Relaxed crystal structures

AgTa(BO3)2 (R-3), relaxed in HSE06:
{"group": "R-3", "cell": {"a": 4.951, "c": 16.328}, "sites": [["Ag", "3a", 0, 0, 0], ["Ta", "3b", 0, 0, 0.5], ["B", "6c", 0, 0, 0.2366], ["O", "18f", 0.2366, -0.0674, 0.2367]]}

CuTa(BO3)2 (P-1), relaxed in HSE06:
{"group": "P-1", "cell": {"a": 5.042, "b": 4.965, "c": 5.572, "alpha": 99.57, "beta": 100.06, "gamma": 119.49}, "sites": [["Ta", "1a", 0, 0, 0], ["Cu", "1f", 0.5, 0, 0.5], ["B", "2i", 0.7374, 0.4106, 0.2161], ["O", "2i", 0.4416, 0.1915, 0.2405], ["O", "2i", -0.0497, 0.319, 0.2096], ["O", "2i", 0.8069, 0.7051, 0.197]]}

TlTaB2O6 (Pmn21), relaxed in HSE06:
{"group": "Pmn2_1", "cell": {"a": 7.547, "b": 3.91, "c": 9.616}, "sites": [["Tl", "2a", 0, 0.5606, 0.6], ["Ta", "2a", 0, 0.1292, -0.0165], ["B", "4b", 0.164, -0.0218, 0.272], ["O", "2a", 0, 0.601, 0.9837], ["O", "2a", 0, 0.935, 0.3364], ["O", "4b", 0.1781, 0.091, 0.1396], ["O", "4b", 0.3092, 0.8993, 0.3473]]}

NaTaB2O6 (Pmn21), relaxed in HSE06:
{"group": "Pmn2_1", "cell": {"a": 7.439, "b": 3.964, "c": 9.266}, "sites": [["Na", "2a", 0, 0.9128, 0.689], ["Ta", "2a", 0, 0.193, 0.0606], ["B", "4b", 0.1649, 0.9866, 0.3503], ["O", "2a", 0, 0.6502, 1.0611], ["O", "2a", 0, 0.9552, 0.421], ["O", "4b", 0.1816, 0.1334, 0.2193], ["O", "4b", 0.3113, 0.8588, 0.4164]]}

NaTaB2O6 (P21), relaxed in HSE06:
{"group": "P2_1", "cell": {"a": 3.929, "b": 9.342, "c": 7.338, "beta": 93.19}, "sites": [["Na", "2a", 0.846, 0.627, 0.7673], ["Ta", "2a", 0.1545, 0.0211, 0.773], ["B", "2a", 0.9701, 0.3291, 0.8699], ["B", "2a", 0.9762, 0.2867, 0.5382], ["O", "2a", 0.6175, 0.02, 0.7697], ["O", "2a", 0.9258, 0.3725, 0.6882], ["O", "2a", 0.1128, 0.203, 0.9197], ["O", "2a", 0.0896, 0.1502, 0.556], ["O", "2a", 0.8604, 0.4258, -0.0096], ["O", "2a", 0.9096, 0.3417, 0.3689]]}
